Relaxed point defects in BiScS3 (R3c)

Each is one defect in a periodic cell, named by the atoms that it adds and removes. Nearby atoms may have rearranged, and its site needn't be the most stable one. Unless it was free, the lattice is the bulk crystal's, which may come from another functional.

Zr in place of one Sc atom (Bi10S30Sc9Zr, atomic moments summing to 0.7 μB), relaxed in r2SCAN:
50
Lattice="0 -7.8862 -5.9448 10.2445 -5.9147 0 -3.4148 -9.8578 5.9448" pbc="T T T"
Sc 6.843 -11.821 -5.375
S 8.221 -13.544 -4.08
S 0.762 -9.773 -4.054
S 1.249 -6.294 -4.051
S 4.686 -12.194 -4.032
Bi 6.797 -15.776 -2.99
Bi 3.428 -9.891 -2.996
Sc 3.401 -13.812 -2.374
Zr -0.015 -7.909 -2.372
Sc 6.807 -7.893 -2.395
S 6.042 -17.649 -1.096
S 2.013 -15.518 -1.087
S -1.244 -14.16 -1.092
S 5.571 -14.157 -1.08
S 2.62 -11.739 -1.081
S -1.401 -9.593 -1.065
S 5.411 -9.596 -1.098
S 2.143 -8.24 -1.063
S 8.989 -8.247 -1.106
S -0.785 -5.828 -1.094
S 6.052 -5.829 -1.074
S 2.016 -3.67 -1.066
Bi 3.411 -17.757 -0.017
Bi -0.002 -11.85 -0.008
Bi 6.822 -11.84 -0.003
Bi 3.412 -5.897 -0.008
Sc -0.008 -15.774 0.58
Sc 6.814 -15.775 0.588
Sc 3.411 -9.873 0.594
Sc -0.012 -3.948 0.576
S 4.209 -19.619 1.879
S 1.388 -17.498 1.861
S 4.659 -16.14 1.901
S 0.765 -13.727 1.908
S 7.612 -13.705 1.88
S -2.032 -11.565 1.889
S 4.809 -11.57 1.872
S 1.256 -10.238 1.908
S 8.067 -10.207 1.89
S 4.194 -7.793 1.888
S 1.395 -5.634 1.881
Bi 6.839 -19.691 2.947
Bi 0.007 -7.894 2.946
Bi 3.408 -13.823 2.954
Sc 0.001 -11.838 3.565
Sc 6.835 -11.837 3.555
S 5.435 -13.541 4.842
S -0.796 -9.76 4.839
S 2.165 -12.187 4.867
Bi -3.404 -9.874 5.907

Zr in place of one Sc atom (Bi20S60Sc19Zr, charge +1), relaxed in r2SCAN:
100
Lattice="-3.4148 -1.9716 11.8895 13.6594 0 0 -3.4148 13.8009 5.9448" pbc="T T T"
S 4.808 0.264 1.886
S 11.646 0.265 1.874
S 1.222 1.62 1.873
S 8.075 1.619 1.891
S 4.181 4.033 1.888
S 11.029 4.043 1.877
Bi 0.016 3.995 2.945
Bi 6.827 3.949 2.951
Zr -0.009 0.005 3.564
Sc 6.823 0.009 3.561
Sc 3.416 5.92 3.56
Sc 10.235 5.916 3.551
S 2.15 -0.342 4.839
S -0.765 2.047 4.845
S 6.05 2.067 4.849
S -1.239 5.56 4.847
S 9.466 7.987 4.849
S 8.991 -0.345 4.869
S 2.02 4.23 4.872
S 8.841 4.221 4.854
S 5.591 5.57 4.851
S 2.629 7.986 4.851
S -1.404 10.144 4.861
S 5.427 10.135 4.851
Bi 3.43 2.011 5.941
Bi 10.211 1.976 5.937
Bi -0.013 7.894 5.924
Bi 6.83 7.892 5.926
Sc 6.827 3.949 6.518
Sc 0.006 3.966 6.544
Sc 3.414 9.854 6.52
Sc 10.231 9.85 6.527
S 4.178 0.091 7.819
S 11.015 0.091 7.822
S 8.229 2.241 7.816
S 1.392 2.252 7.832
S -2.169 3.583 7.822
S 4.652 3.588 7.826
S 0.769 6.018 7.833
S 7.601 6.008 7.82
S -2.023 8.165 7.831
S 4.81 8.163 7.829
S 1.242 9.503 7.83
S 8.059 9.518 7.832
S -2.638 11.944 7.817
S 4.184 11.916 7.834
Bi -0.004 0.006 8.89
Bi 6.813 0.001 8.891
Bi 3.411 5.931 8.904
Bi 10.245 5.915 8.893
Bi 0.025 11.798 8.892
Bi 6.775 11.829 8.891
Sc 3.411 1.969 9.502
Sc 10.247 1.977 9.5
Sc -0.014 7.887 9.509
Sc 6.828 7.88 9.494
S 2.016 0.267 10.802
S 8.841 0.275 10.794
S -1.238 1.619 10.797
S 5.595 1.629 10.793
S 2.633 4.033 10.798
S 9.462 4.035 10.797
S -1.401 6.186 10.802
S 5.424 6.194 10.802
S 2.172 7.535 10.798
S 9.007 7.533 10.79
S -0.781 9.945 10.811
S 6.061 9.956 10.788
S 2.001 12.11 10.792
S 8.854 12.134 10.792
Bi 3.418 -1.959 11.872
Bi 0.01 3.942 11.87
Bi 6.823 3.954 11.871
Bi -3.404 9.836 11.883
Bi 3.412 9.859 11.869
Sc 0.007 0.002 12.468
Sc 6.818 0.015 12.465
Sc -3.429 5.914 12.464
Sc 3.408 5.91 12.477
Sc 0.004 11.815 12.478
Sc 6.805 11.831 12.481
S -2.026 4.223 13.78
S 4.808 4.215 13.775
S 1.238 5.56 13.777
S 8.068 5.562 13.776
S -2.647 7.988 13.763
S 4.186 7.986 13.759
S 1.404 10.135 13.778
S 8.227 10.141 13.766
S -2.168 11.475 13.768
S 4.653 11.478 13.779
Bi 0.002 7.89 14.848
Bi 6.832 7.898 14.833
Sc -3.416 9.865 15.448
Sc 3.42 9.856 15.449
S -1.239 9.513 16.743
S 5.596 9.515 16.742
S -4.201 11.927 16.74
S 2.642 11.925 16.737
Bi 6.824 11.839 17.757

Zr in place of one Sc atom (Bi20S60Sc19Zr, charge -1, atomic moments summing to 1.3 μB), relaxed in r2SCAN:
100
Lattice="-3.4148 -1.9716 11.8895 13.6594 0 0 -3.4148 13.8009 5.9448" pbc="T T T"
S 4.815 0.262 1.885
S 11.645 0.28 1.89
S 1.254 1.608 1.888
S 8.081 1.608 1.89
S 4.193 4.021 1.891
S 11.031 4.025 1.883
Bi 0.02 3.946 2.976
Bi 6.841 3.936 2.972
Zr 0.005 -0.007 3.555
Sc 6.836 -0.006 3.555
Sc 3.421 5.901 3.564
Sc 10.255 5.906 3.55
S 2.151 -0.377 4.876
S 9.009 -0.36 4.861
S -0.749 2.046 4.881
S 6.069 2.051 4.87
S 2.031 4.211 4.874
S 8.859 4.215 4.868
S -1.23 5.56 4.859
S 5.599 5.556 4.861
S 2.648 7.959 4.877
S 9.476 7.959 4.864
S -1.389 10.131 4.866
S 5.447 10.122 4.864
Bi 3.417 1.954 5.941
Bi 10.249 1.964 5.94
Bi -0.003 7.882 5.938
Bi 6.84 7.884 5.941
Sc -0.001 3.933 6.536
Sc 6.836 3.934 6.54
Sc 3.431 9.848 6.525
Sc 10.251 9.851 6.52
S 4.203 0.084 7.823
S 11.022 0.08 7.835
S 1.409 2.248 7.844
S -2.177 3.586 7.834
S 0.783 5.999 7.83
S 7.615 5.998 7.835
S 4.814 8.149 7.841
S -2.016 8.151 7.839
S 1.251 9.502 7.838
S 8.08 9.5 7.832
S -2.649 11.91 7.823
S 4.209 11.908 7.836
S 8.221 2.247 7.853
S 4.676 3.589 7.855
Bi 0.012 -0.01 8.905
Bi 6.84 -0.001 8.915
Bi -3.406 5.905 8.921
Bi 3.428 5.9 8.916
Bi 0.005 11.799 8.912
Bi 6.831 11.832 8.914
Sc 3.43 1.96 9.495
Sc 10.249 1.963 9.497
Sc 0 7.872 9.503
Sc 6.838 7.879 9.502
S 2.033 0.266 10.807
S 8.861 0.271 10.8
S -1.232 1.61 10.802
S 5.589 1.615 10.811
S 2.646 4.02 10.815
S 9.481 4.019 10.813
S -1.389 6.181 10.818
S 5.446 6.188 10.816
S 2.174 7.523 10.807
S 9.008 7.525 10.814
S -0.77 9.933 10.809
S 6.064 9.94 10.802
S 2.021 12.094 10.793
S 8.857 12.117 10.823
Bi 0.007 3.929 11.882
Bi 6.838 3.932 11.884
Bi 3.416 9.847 11.882
Bi -3.419 9.852 11.883
Sc 0.002 -0.014 12.463
Sc 6.839 -0.006 12.458
Sc -3.414 5.9 12.482
Sc 3.417 5.903 12.477
Sc 0.005 11.829 12.472
Sc 6.84 11.81 12.474
S -2.016 4.201 13.791
S 4.814 4.211 13.785
S 8.08 5.549 13.782
S 1.242 5.55 13.78
S -2.63 7.95 13.794
S 4.198 7.969 13.766
S 1.396 10.123 13.775
S 8.226 10.112 13.786
S -2.168 11.461 13.777
S 4.658 11.47 13.77
Bi 0.004 7.876 14.855
Bi 6.836 7.877 14.858
Sc -3.406 9.846 15.439
Sc 3.419 9.851 15.437
S 5.587 9.493 16.736
S -4.178 11.908 16.734
S -1.229 9.496 16.755
S 2.652 11.903 16.762
Bi 0.007 11.827 17.826
Bi 6.832 11.823 17.8

One S vacancy (Bi10S29Sc10, charge +2), relaxed in r2SCAN:
49
Lattice="0 -7.8862 -5.9448 10.2445 -5.9147 0 -3.4148 -9.8578 5.9448" pbc="T T T"
Sc 6.83 -11.821 -5.321
S 0.96 -9.739 -4.17
S 1.172 -6.296 -4.084
S 8.253 -13.474 -3.958
S 4.673 -12.207 -4.022
Bi 6.836 -15.77 -2.987
Bi 3.559 -9.872 -2.973
Sc 0.088 -8.136 -2.551
Sc 3.352 -13.816 -2.396
Sc 6.837 -7.909 -2.389
S 1.929 -3.828 -1.163
S 6.059 -17.632 -1.088
S 1.982 -15.515 -1.083
S -1.232 -14.146 -1.075
S 5.519 -14.145 -1.069
S 2.615 -11.739 -1.077
S -1.387 -9.531 -1.076
S 9.009 -8.453 -1.139
S 2.147 -8.207 -1.1
S 6.122 -5.835 -1.056
S 5.43 -9.57 -1.032
Bi 3.401 -17.747 -0.027
Bi 6.714 -11.861 0.027
Bi 0.068 -11.846 -0.007
Bi 3.445 -5.956 -0.015
Sc -0.02 -15.783 0.596
Sc 6.778 -15.709 0.565
Sc 3.351 -9.821 0.587
Sc 0.085 -3.818 0.672
S 4.863 -11.567 1.794
S 1.349 -5.708 1.775
S 4.19 -19.594 1.862
S 1.405 -17.468 1.892
S 4.674 -16.148 1.921
S 0.748 -13.713 1.906
S 7.59 -13.694 1.901
S -2.022 -11.458 1.929
S 1.252 -10.255 1.948
S 8.131 -10.201 1.868
S 4.181 -7.796 1.899
Bi 6.872 -19.469 2.751
Bi 3.394 -13.868 2.981
Bi -0.009 -7.932 2.98
Sc -0.007 -11.885 3.631
Sc 6.892 -11.79 3.57
S 5.429 -13.465 4.879
S 2.161 -12.199 4.886
S -0.817 -9.774 4.878
Bi 6.798 -15.627 5.871

One S vacancy (Bi10S29Sc10, charge -2), loosely relaxed in r2SCAN:
49
Lattice="0 -7.8862 -5.9448 10.2445 -5.9147 0 -3.4148 -9.8578 5.9448" pbc="T T T"
Sc 6.787 -11.788 -5.388
S 4.636 -12.176 -4.061
S 0.727 -9.764 -4.058
S 1.38 -6.438 -4.069
S 8.212 -13.419 -4.02
S 7.541 -9.785 -4.042
Bi 6.764 -15.688 -2.96
Bi 3.468 -9.815 -2.925
Bi -0.014 -4.475 -2.902
Sc 3.433 -13.804 -2.374
Sc 6.816 -7.903 -2.355
Sc -0.011 -7.798 -2.415
S 1.984 -3.77 -1.151
S 6.056 -17.621 -1.122
S 2.033 -15.516 -1.104
S -1.294 -14.155 -1.093
S 5.636 -14.083 -1.141
S 2.615 -11.725 -1.125
S 5.428 -9.593 -1.088
S -1.404 -9.502 -1.105
S 8.974 -8.314 -1.068
S 2.111 -8.222 -1.053
S 6.07 -5.849 -1.025
Bi -0.104 -11.763 -0.017
Bi 7.524 -11.801 -0.034
Bi 10.175 -6.029 -0.026
Bi 3.444 -5.928 -0.015
Bi 3.459 -17.753 0.056
Sc 0.019 -15.725 0.528
Sc 6.824 -15.771 0.55
Sc 3.425 -9.915 0.582
Sc 0.007 -3.935 0.566
S 0.764 -13.669 1.843
S -2.003 -11.446 1.83
S 1.384 -5.681 1.83
S 1.405 -17.421 1.882
S 4.684 -16.127 1.899
S 7.632 -13.689 1.868
S 1.248 -10.211 1.888
S 4.173 -7.806 1.895
S 4.685 -11.542 1.99
S 8.187 -10.207 1.969
Bi 3.407 -13.69 2.969
Bi -0.022 -7.892 2.957
Sc 6.765 -11.809 3.448
Sc -0.07 -11.827 3.497
S -0.825 -9.781 4.848
S 5.422 -13.513 4.861
S 2.094 -12.173 4.856

One S vacancy (Bi10S29Sc10, charge +1, atomic moments summing to 0.6 μB), loosely relaxed in r2SCAN:
49
Lattice="0 -7.8862 -5.9448 10.2445 -5.9147 0 -3.4148 -9.8578 5.9448" pbc="T T T"
Sc 6.82 -11.798 -5.352
S 0.897 -9.717 -4.118
S 1.249 -6.287 -4.053
S 8.248 -13.443 -3.987
S 4.677 -12.207 -4.026
Bi 6.824 -15.753 -2.989
Bi 3.535 -9.884 -2.969
Bi 10.155 -9.998 -2.904
Sc 0.073 -8.03 -2.519
Sc 3.368 -13.809 -2.387
Sc 6.86 -7.876 -2.38
S 6.061 -17.633 -1.134
S 2.003 -15.52 -1.088
S -1.232 -14.157 -1.089
S 5.544 -14.165 -1.078
S 2.622 -11.731 -1.096
S 5.449 -9.576 -1.058
S -1.384 -9.513 -1.088
S 2.153 -8.214 -1.09
S 9.003 -8.241 -1.053
S 6.08 -5.806 -1.082
S 1.994 -3.744 -1.081
Bi 3.411 -17.747 -0.015
Bi 6.782 -11.864 -0.015
Bi -0.017 -11.825 0.018
Bi 3.414 -5.934 -0.01
Sc 0.001 -15.777 0.583
Sc 6.836 -15.789 0.59
Sc 3.376 -9.838 0.572
Sc 0.055 -3.792 0.63
S 4.887 -11.593 1.763
S 8.126 -10.226 1.849
S 1.341 -5.677 1.788
S 4.176 -19.609 1.894
S 1.418 -17.466 1.882
S 4.684 -16.132 1.91
S 0.769 -13.711 1.893
S 7.612 -13.708 1.877
S -2.043 -11.582 1.885
S 1.265 -10.245 1.922
S 4.182 -7.802 1.898
Bi 3.394 -13.846 2.954
Bi -0.005 -7.921 2.963
Sc 6.891 -11.81 3.543
Sc -0.034 -11.859 3.575
S 5.424 -13.477 4.857
S 2.158 -12.172 4.857
S -0.821 -9.768 4.856
Bi 6.784 -15.662 5.869

One S vacancy (Bi10S29Sc10, charge -1, atomic moments summing to 0.7 μB), relaxed in r2SCAN:
49
Lattice="0 -7.8862 -5.9448 10.2445 -5.9147 0 -3.4148 -9.8578 5.9448" pbc="T T T"
Sc 6.789 -11.799 -5.381
S 4.643 -12.196 -4.055
S 0.806 -9.733 -4.062
S 8.233 -13.416 -4
S 7.541 -9.779 -4.043
S 1.314 -6.343 -4.033
Bi 6.771 -15.698 -2.981
Bi 3.519 -9.851 -2.924
Bi -0.12 -4.366 -2.791
Sc 3.408 -13.804 -2.376
Sc 0.037 -7.908 -2.447
Sc 6.832 -7.876 -2.363
S 6.066 -17.625 -1.134
S 2.022 -15.507 -1.08
S -1.28 -14.155 -1.104
S 5.626 -14.112 -1.141
S 2.627 -11.732 -1.111
S 5.47 -9.605 -1.072
S -1.391 -9.518 -1.112
S 2.145 -8.241 -1.061
S 1.978 -3.758 -1.109
S 8.985 -8.242 -1.04
S 6.061 -5.841 -1.037
Bi 7.336 -11.837 -0.161
Bi 3.444 -17.744 0.031
Bi -0.088 -11.785 0.008
Bi 3.434 -5.941 -0.021
Sc 6.838 -15.785 0.565
Sc 0 -15.743 0.553
Sc 3.436 -9.926 0.603
Sc 0.033 -3.846 0.612
S 7.652 -13.672 1.819
S -2.016 -11.506 1.839
S 1.354 -5.679 1.82
S 1.406 -17.43 1.881
S 4.687 -16.121 1.894
S 0.758 -13.682 1.86
S 4.737 -11.583 1.948
S 1.255 -10.226 1.901
S 8.133 -10.241 1.856
S 4.169 -7.808 1.9
Bi 3.398 -13.707 2.95
Bi -0.011 -7.895 2.958
Sc -0.071 -11.836 3.519
Sc 6.794 -11.819 3.47
S 5.421 -13.517 4.847
S 2.109 -12.172 4.858
S -0.827 -9.776 4.858
Bi 6.772 -15.779 5.908

One Sc vacancy (Bi10S30Sc9, charge -3), loosely relaxed in r2SCAN:
49
Lattice="0 -7.8862 -5.9448 10.2445 -5.9147 0 -3.4148 -9.8578 5.9448" pbc="T T T"
Bi 0.023 -7.882 -5.597
Sc 6.772 -11.864 -5.375
S 4.621 -12.153 -4.074
S 8.132 -13.447 -4.041
S 0.776 -9.886 -4.046
S 1.394 -6.247 -3.998
Bi 3.294 -9.784 -2.957
Bi 6.976 -15.693 -2.941
Bi -0.026 -4.11 -2.945
Sc 3.437 -13.766 -2.429
Sc 6.865 -7.897 -2.375
S 2.011 -3.74 -1.163
S 6.019 -17.67 -1.084
S 2.038 -15.477 -1.119
S -1.244 -14.118 -1.131
S 5.608 -14.136 -1.11
S 2.637 -11.72 -1.106
S 5.499 -9.603 -1.071
S 9.022 -8.186 -1.101
S -0.788 -5.839 -1.059
S 5.996 -5.832 -1.132
S -1.408 -9.579 -1.036
S 2.185 -8.275 -1.029
Bi -0.075 -11.743 -0.058
Bi 3.377 -6.049 -0.056
Bi 3.415 -17.744 -0.006
Bi 6.951 -11.793 -0.046
Sc 6.879 -15.797 0.548
Sc -0.024 -3.956 0.528
Sc 0 -15.742 0.567
Sc 3.437 -9.802 0.561
S 4.153 -19.621 1.861
S 1.398 -17.451 1.869
S 4.663 -16.13 1.861
S 0.812 -13.683 1.856
S 7.606 -13.723 1.901
S -2.029 -11.606 1.86
S 4.788 -11.56 1.889
S 1.252 -10.216 1.886
S 8.09 -10.236 1.915
S 4.244 -7.781 1.892
S 1.389 -5.677 1.857
Bi 3.418 -13.773 2.944
Bi -0.002 -7.901 2.949
Sc -0.032 -11.834 3.536
Sc 6.771 -11.859 3.565
S 2.138 -12.177 4.823
S 5.418 -13.559 4.868
S -0.79 -9.764 4.852

One Bi vacancy (Bi9S30Sc10, charge -3), relaxed in r2SCAN:
49
Lattice="0 -7.8862 -5.9448 10.2445 -5.9147 0 -3.4148 -9.8578 5.9448" pbc="T T T"
Sc 6.905 -11.909 -5.393
S 4.655 -12.195 -4.113
S 7.589 -9.794 -4.077
S 8.171 -13.543 -4.018
S 0.829 -9.822 -3.979
S 1.301 -6.211 -3.931
Bi 6.868 -15.66 -2.991
Bi 3.321 -9.878 -3.017
Bi -0.01 -3.963 -2.923
Sc 0.009 -7.887 -2.577
Sc 3.395 -13.804 -2.433
Sc 6.902 -7.934 -2.348
S 6.027 -17.666 -1.066
S 2.022 -15.475 -1.087
S -1.27 -14.14 -1.093
S 5.562 -14.135 -1.102
S 2.667 -11.763 -1.082
S -1.417 -9.562 -1.092
S 5.47 -9.596 -1.059
S 2.16 -8.271 -1.096
S 9.008 -8.232 -1.091
S -0.718 -5.852 -1.069
S 6.032 -5.831 -1.123
S 2.029 -3.622 -1.074
Bi 3.396 -17.761 0.012
Bi -0.02 -11.871 -0.011
Bi 6.924 -11.785 0.004
Bi 3.372 -5.9 -0.035
Sc 3.446 -9.839 0.538
Sc -0.114 -15.811 0.614
Sc 6.82 -15.772 0.556
Sc 0.003 -3.834 0.577
S -2.017 -11.553 1.835
S 4.199 -7.771 1.847
S 1.398 -5.634 1.843
S 1.378 -17.474 1.874
S 4.667 -16.157 1.875
S 0.758 -13.685 1.854
S 7.599 -13.714 1.881
S 4.821 -11.537 1.858
S 1.289 -10.223 1.879
S 8.102 -10.226 1.916
Bi 3.483 -13.772 3.003
Bi -0.002 -7.98 3.027
Sc 6.762 -11.866 3.597
Sc -0.018 -11.761 3.564
S 5.431 -13.585 4.819
S 2.142 -12.204 4.838
S -0.827 -9.739 4.818

One interstitial S atom (Bi10S31Sc10, charge -2), loosely relaxed in r2SCAN:
51
Lattice="0 -7.8862 -5.9448 10.2445 -5.9147 0 -3.4148 -9.8578 5.9448" pbc="T T T"
Bi 0.249 -8.088 -5.808
Sc 6.876 -11.851 -5.375
S 1.363 -6.444 -4.072
S 8.229 -13.475 -3.993
S 4.763 -12.128 -3.982
S 0.339 -9.945 -3.558
Bi 3.21 -9.854 -3.19
Bi 6.943 -15.743 -2.908
Sc 3.491 -13.76 -2.364
Sc 6.826 -7.926 -2.38
Sc -0.038 -7.85 -2.259
S 2.058 -4.286 -1.627
S 2.04 -15.482 -1.168
S 9.108 -8.298 -1.249
S 5.604 -14.154 -1.053
S -1.176 -14.053 -1.136
S 5.419 -9.568 -1.089
S -0.815 -5.769 -1.067
S 6.13 -5.839 -1.093
S 6.07 -17.649 -1.042
S 2.655 -11.734 -1.036
S 2.155 -8.187 -0.982
S -1.443 -9.473 -0.855
Bi 3.386 -17.726 -0.046
Bi 6.858 -11.72 0.019
Bi 3.509 -5.989 0.034
Bi 0.07 -11.765 0.063
S 2.318 -2.072 0.186
Sc 0.332 -3.804 0.415
Sc 0.05 -15.707 0.494
Sc 3.425 -9.844 0.576
Sc 6.794 -15.774 0.661
S 4.105 -19.599 1.839
S 1.367 -17.475 1.836
S 0.861 -13.666 1.829
S 8.14 -10.215 1.847
S 1.553 -5.49 1.846
S 4.605 -16.149 1.87
S 7.566 -13.68 1.926
S -2.055 -11.597 1.936
S 4.819 -11.498 1.941
S 4.291 -7.804 1.938
S 1.283 -10.21 1.962
Bi 6.758 -19.816 2.779
Bi -0.005 -7.776 2.791
Bi 3.496 -13.75 2.99
Sc 6.86 -11.801 3.585
Sc -0.119 -11.897 3.74
S -0.791 -9.483 4.564
S 2.196 -12.217 4.835
S 5.523 -13.572 4.895

One interstitial S atom (Bi10S31Sc10, charge -1, atomic moments summing to 0.7 μB), relaxed in r2SCAN:
51
Lattice="0 -7.8862 -5.9448 10.2445 -5.9147 0 -3.4148 -9.8578 5.9448" pbc="T T T"
Bi 0.115 -7.972 -5.848
Sc 6.869 -11.847 -5.387
S 1.313 -6.335 -4.062
S 8.252 -13.493 -4.033
S 4.789 -12.188 -3.979
S 0.456 -9.845 -3.648
Bi 3.254 -9.89 -3.117
Bi 6.943 -15.77 -2.918
Sc 3.483 -13.777 -2.355
Sc 6.799 -7.915 -2.383
Sc -0.015 -7.813 -2.271
S 2.09 -4.23 -1.571
S 9.068 -8.251 -1.203
S 2.045 -15.462 -1.117
S -1.184 -14.051 -1.108
S 2.652 -11.729 -1.06
S 9.401 -11.652 -1.097
S 5.404 -9.59 -1.104
S 6.125 -5.836 -1.096
S 6.079 -17.642 -1.044
S 5.613 -14.139 -1.046
S 2.19 -8.203 -1.037
S -1.427 -9.481 -0.916
Bi 3.389 -17.703 -0.049
Bi 0.047 -11.751 0.039
Bi 6.842 -11.748 0.021
Bi 3.559 -6.026 0.082
S 2.312 -2.395 0.051
Sc 0.034 -15.709 0.536
Sc 0.223 -3.848 0.457
Sc 3.413 -9.852 0.583
Sc 6.807 -15.752 0.653
S 1.359 -17.487 1.828
S 0.872 -13.643 1.831
S 1.529 -5.533 1.849
S 4.11 -19.605 1.851
S 4.623 -16.158 1.876
S 7.598 -13.671 1.924
S -2.038 -11.566 1.93
S 4.819 -11.505 1.94
S 8.153 -10.203 1.878
S 1.275 -10.194 1.956
S 4.272 -7.836 1.955
Bi 6.703 -19.728 2.787
Bi 0.013 -7.79 2.869
Bi 3.477 -13.756 2.956
Sc 6.871 -11.8 3.588
Sc -0.064 -11.868 3.679
S -0.784 -9.528 4.671
S 2.227 -12.206 4.826
S 5.541 -13.589 4.9

One interstitial Sc atom (Bi10S30Sc11, charge +3), loosely relaxed in r2SCAN:
51
Lattice="0 -7.8862 -5.9448 10.2445 -5.9147 0 -3.4148 -9.8578 5.9448" pbc="T T T"
Sc 6.774 -11.874 -5.39
Sc 3.4 -9.894 -5.431
S 4.498 -12.023 -4.152
S 1.011 -9.74 -4.175
S 8.198 -13.559 -4.089
S 1.201 -6.288 -4.062
S 7.572 -9.815 -4.025
Bi 10.084 -9.92 -3.06
Bi 6.857 -15.814 -3.019
Sc -0.025 -7.884 -2.418
Sc 6.816 -7.928 -2.368
Sc 3.394 -13.827 -2.312
Bi 3.413 -9.884 -2.346
S 6.025 -17.652 -1.108
S 2.01 -15.567 -1.063
S -1.263 -14.278 -1.085
S 5.631 -14.117 -1.139
S -1.397 -9.632 -1.146
S 8.976 -8.25 -1.095
S -0.742 -5.836 -1.077
S 5.958 -5.84 -1.136
S 2.103 -3.644 -1.02
S 2.002 -8.283 -0.857
S 2.722 -11.868 -0.803
S 5.47 -9.476 -0.815
Bi 3.457 -17.735 -0.083
Bi -0.06 -11.917 -0.119
Bi 6.883 -11.876 0.035
Bi 3.393 -5.996 0
Sc 6.827 -15.758 0.525
Sc -0.041 -15.864 0.581
Sc -0.026 -3.927 0.586
Sc 3.413 -9.885 0.899
S -2.1 -11.672 1.74
S 1.281 -17.749 1.776
S 0.773 -13.797 1.814
S 4.609 -16.155 1.876
S 7.632 -13.737 1.883
S 4.843 -11.636 1.945
S 1.145 -10.242 1.86
S 8.145 -10.258 1.964
S 4.179 -7.734 1.965
S 1.364 -5.622 1.958
Bi 3.406 -13.914 2.877
Bi 0.043 -7.803 2.886
Sc -0.088 -11.901 3.268
Sc 6.823 -11.867 3.585
S 5.335 -13.542 4.855
S 2.019 -12.151 4.87
S -0.809 -9.958 4.884
Bi 6.741 -15.729 5.888

One interstitial Sc atom (Bi10S30Sc11, charge +2, atomic moments summing to 0.7 μB), relaxed in r2SCAN:
51
Lattice="0 -7.8862 -5.9448 10.2445 -5.9147 0 -3.4148 -9.8578 5.9448" pbc="T T T"
Sc 3.388 -9.903 -5.506
Sc 6.77 -11.867 -5.39
S 0.966 -9.743 -4.167
S 8.194 -13.56 -4.08
S 4.517 -12.054 -4.142
S 1.194 -6.282 -4.061
S 7.577 -9.808 -4.027
Bi 10.099 -9.902 -3.051
Bi 6.855 -15.809 -3.015
Bi 3.409 -9.874 -2.464
Sc -0.025 -7.884 -2.41
Sc 6.808 -7.932 -2.366
Sc 3.392 -13.825 -2.318
S 6.027 -17.657 -1.107
S 2.01 -15.57 -1.064
S -1.248 -14.241 -1.086
S 5.622 -14.129 -1.136
S -1.397 -9.633 -1.141
S 8.974 -8.249 -1.094
S -0.773 -5.834 -1.084
S 5.966 -5.84 -1.133
S 2.057 -3.708 -1.033
S 2 -8.268 -0.871
S 2.703 -11.866 -0.834
S 5.485 -9.498 -0.835
Bi 3.453 -17.735 -0.068
Bi -0.036 -11.906 -0.058
Bi 6.872 -11.864 0.037
Bi 3.376 -6.015 0.004
Sc 6.837 -15.771 0.536
Sc -0.045 -15.861 0.575
Sc -0.016 -3.934 0.583
Sc 3.409 -9.887 0.84
S 1.291 -17.716 1.786
S 0.765 -13.799 1.833
S -2.099 -11.649 1.779
S 4.617 -16.15 1.882
S 7.628 -13.744 1.894
S 4.84 -11.618 1.945
S 1.183 -10.248 1.895
S 8.14 -10.26 1.96
S 4.177 -7.753 1.964
S 1.361 -5.632 1.956
Bi 3.402 -13.9 2.874
Bi 0.039 -7.829 2.897
Sc -0.071 -11.905 3.366
Sc 6.831 -11.873 3.587
S 5.355 -13.548 4.852
S 2.088 -12.163 4.866
S -0.836 -9.891 4.861
Bi 6.742 -15.734 5.896

One interstitial Bi atom (Bi11S30Sc10, charge +3), loosely relaxed in r2SCAN:
51
Lattice="0 -7.8862 -5.9448 10.2445 -5.9147 0 -3.4148 -9.8578 5.9448" pbc="T T T"
Bi 3.393 -9.816 -5.479
Sc 6.813 -11.842 -5.411
S 8.204 -13.492 -4.073
S 4.646 -12.148 -4.08
S 0.823 -9.758 -4.098
S 1.232 -6.269 -4.076
S 7.557 -9.77 -4.049
Bi 6.87 -15.784 -3.031
Bi 3.443 -9.854 -2.356
Sc -0.009 -7.856 -2.423
Sc 6.839 -7.894 -2.358
Sc 3.434 -13.807 -2.332
S 6.039 -17.622 -1.137
S 2.018 -15.525 -1.102
S -1.235 -14.205 -1.128
S 5.637 -14.126 -1.126
S -1.391 -9.579 -1.15
S 9 -8.236 -1.117
S -0.747 -5.813 -1.1
S 6.019 -5.81 -1.131
S 2.097 -3.701 -1.127
S 2.039 -8.264 -0.877
S 2.749 -11.828 -0.836
S 5.479 -9.456 -0.821
Bi -0.043 -11.852 -0.183
Bi 3.475 -17.657 -0.06
Bi 6.88 -11.878 0.007
Bi 3.471 -5.991 0.022
Sc -0.019 -15.766 0.546
Sc 6.869 -15.738 0.516
Sc -0.045 -3.924 0.559
Sc 3.417 -9.883 0.882
S 0.837 -13.715 1.744
S -2.076 -11.683 1.687
S 1.36 -17.496 1.849
S 1.133 -10.186 1.82
S 4.701 -16.142 1.897
S 7.658 -13.708 1.866
S 4.855 -11.638 1.917
S 8.126 -10.235 1.923
S 1.415 -5.559 1.933
S 4.184 -7.762 1.975
Bi 6.666 -19.763 2.849
Bi 3.471 -13.906 2.844
Bi 0.073 -7.731 2.841
Sc -0.067 -11.885 3.194
Sc 6.841 -11.83 3.561
S 5.377 -13.519 4.828
S 2.121 -12.101 4.774
S -0.852 -9.844 4.779
Bi 6.717 -15.717 5.915
